Relaxed structures: Zn0.375Cd0.625Se/Hg0.1875Zn0.1875Cd0.1875Mg0.4375S0.1875Se0.8125 on InP(001)

Each layer is strained to the substrate's lattice, and an alloy is one quasirandom cell.

Bulk Hg0.1875Zn0.1875Cd0.1875Mg0.4375S0.1875Se0.8125, strained in its (001) plane (3 Cd, 3 Hg, 7 Mg, 3 S, 13 Se and 3 Zn atoms), relaxed in r2SCAN+rVV10:
32
Lattice="8.3226 0 0 0 8.3226 0 0 0 11.8355" pbc="T T T"
Mg 4.164 4.212 0.727
Mg 0.001 4.259 0.702
Zn 0.05 8.188 0.754
Mg 4.101 8.27 0.807
Se 2.074 4.254 2.142
S 1.994 8.219 2.103
Se 6.253 4.294 2.192
Se 6.325 8.156 2.165
Hg 2.031 2.017 3.564
Hg 6.276 2.047 3.626
Mg 2.063 6.301 3.637
Zn 6.274 6.224 3.703
Se 4.21 6.218 5.038
Se 8.286 6.15 5.115
Se 4.131 2.097 5.207
Se 0.018 2.179 5.29
Mg 4.166 4.212 6.635
Zn 8.303 4.216 6.647
Cd 0.048 8.276 6.676
Cd 4.117 8.265 6.701
Se 6.309 4.247 8.092
Se 2.003 4.279 8.059
S 2.071 8.244 8.201
Se 6.256 8.26 8.215
Hg 2.042 2.092 9.582
Cd 6.289 2.114 9.655
Mg 6.335 6.242 9.728
Mg 1.988 6.304 9.667
Se 4.144 6.257 11.056
Se 4.166 2.065 11.216
S 0.021 6.302 11.151
Se 0.008 1.991 11.314

A superlattice of the two layers (18 Cd, 5 Hg, 11 Mg, 4 S, 44 Se and 14 Zn atoms), relaxed in r2SCAN:
96
Lattice="8.3226 0 0 0 8.3226 0 0 0 35.7859" pbc="T T T"
Cd 4.174 0.031 0.821
Zn 8.295 0.027 0.805
Cd 4.165 4.165 0.758
Cd 8.319 4.172 0.792
Se 1.956 0.103 2.266
Se 6.357 0.114 2.3
Se 2.091 4.064 2.388
Se 6.232 4.054 2.396
Zn 2.044 2.046 3.791
Zn 6.282 2.052 3.816
Cd 2.04 6.286 3.797
Cd 6.29 6.276 3.802
Se 4.159 1.952 5.118
Se 0.009 2.078 5.244
Se 4.164 6.34 5.325
Se 0.006 6.234 5.445
Zn 0.012 0.038 6.682
Zn 4.169 0.036 6.674
Zn 0.013 4.11 6.694
Cd 4.167 4.087 6.692
Se 2.09 0.015 8.023
Se 6.251 0.015 8.018
Se 1.969 4.158 8.156
Se 6.371 4.156 8.152
Cd 2.037 2.039 9.701
Cd 6.301 2.037 9.697
Cd 2.041 6.294 9.714
Cd 6.297 6.295 9.71
Se 4.17 2.089 11.216
Se 4.17 6.223 11.281
Se 0.006 1.955 11.365
Se 0.006 6.362 11.425
Cd 4.165 0.028 12.838
Zn 0.015 0.032 12.875
Cd 4.174 4.118 12.883
Cd 8.321 4.128 12.854
Se 1.989 0.113 14.335
Se 6.351 0.109 14.321
Se 2.074 4.027 14.475
Se 6.259 4.032 14.494
Cd 2.059 6.277 15.836
Cd 6.275 6.295 15.848
Zn 2.05 2.024 15.897
Zn 6.276 2.003 15.892
Se 4.167 2.009 17.226
Se 8.321 1.96 17.321
Se 4.162 6.276 17.397
Se 0.011 6.295 17.472
Mg 4.185 4.11 18.706
Mg 8.307 4.098 18.76
Zn 0.047 8.315 18.845
Mg 4.098 0.022 18.856
Se 2.097 4.199 20.143
Se 6.233 4.246 20.228
Se 6.307 8.214 20.224
S 2.005 8.282 20.166
Mg 2.052 6.287 21.612
Hg 2.046 2.043 21.68
Hg 6.252 2.058 21.747
Zn 6.264 6.225 21.699
Se 4.192 6.212 23.045
Se 8.284 6.154 23.12
Se 4.126 2.102 23.327
Se 0.015 2.182 23.375
Mg 4.171 4.243 24.69
Zn 8.304 4.244 24.689
Cd 0.04 8.255 24.73
Cd 4.108 8.227 24.755
Se 2.006 4.299 26.1
Se 6.309 4.26 26.139
S 2.064 8.246 26.263
Se 6.246 8.251 26.278
Hg 2.043 2.113 27.631
Cd 6.27 2.123 27.703
Mg 1.995 6.304 27.716
Mg 6.325 6.232 27.79
Se 4.138 6.22 29.112
S 0.023 6.286 29.181
Se 4.157 2.096 29.289
Se 0.002 2.009 29.359
Mg 0.013 4.271 30.598
Zn 0.044 8.182 30.603
Mg 4.089 8.258 30.645
Mg 4.159 4.221 30.686
S 1.992 8.181 31.937
Se 6.307 8.137 31.986
Se 2.051 4.285 32.095
Se 6.282 4.342 32.113
Hg 2.004 1.971 33.392
Hg 6.296 2.033 33.422
Zn 6.279 6.287 33.626
Mg 2.027 6.357 33.581
Se 4.141 2.073 34.97
Se 4.206 6.285 34.957
Se 0.003 1.976 35.129
Se 8.263 6.375 35.101
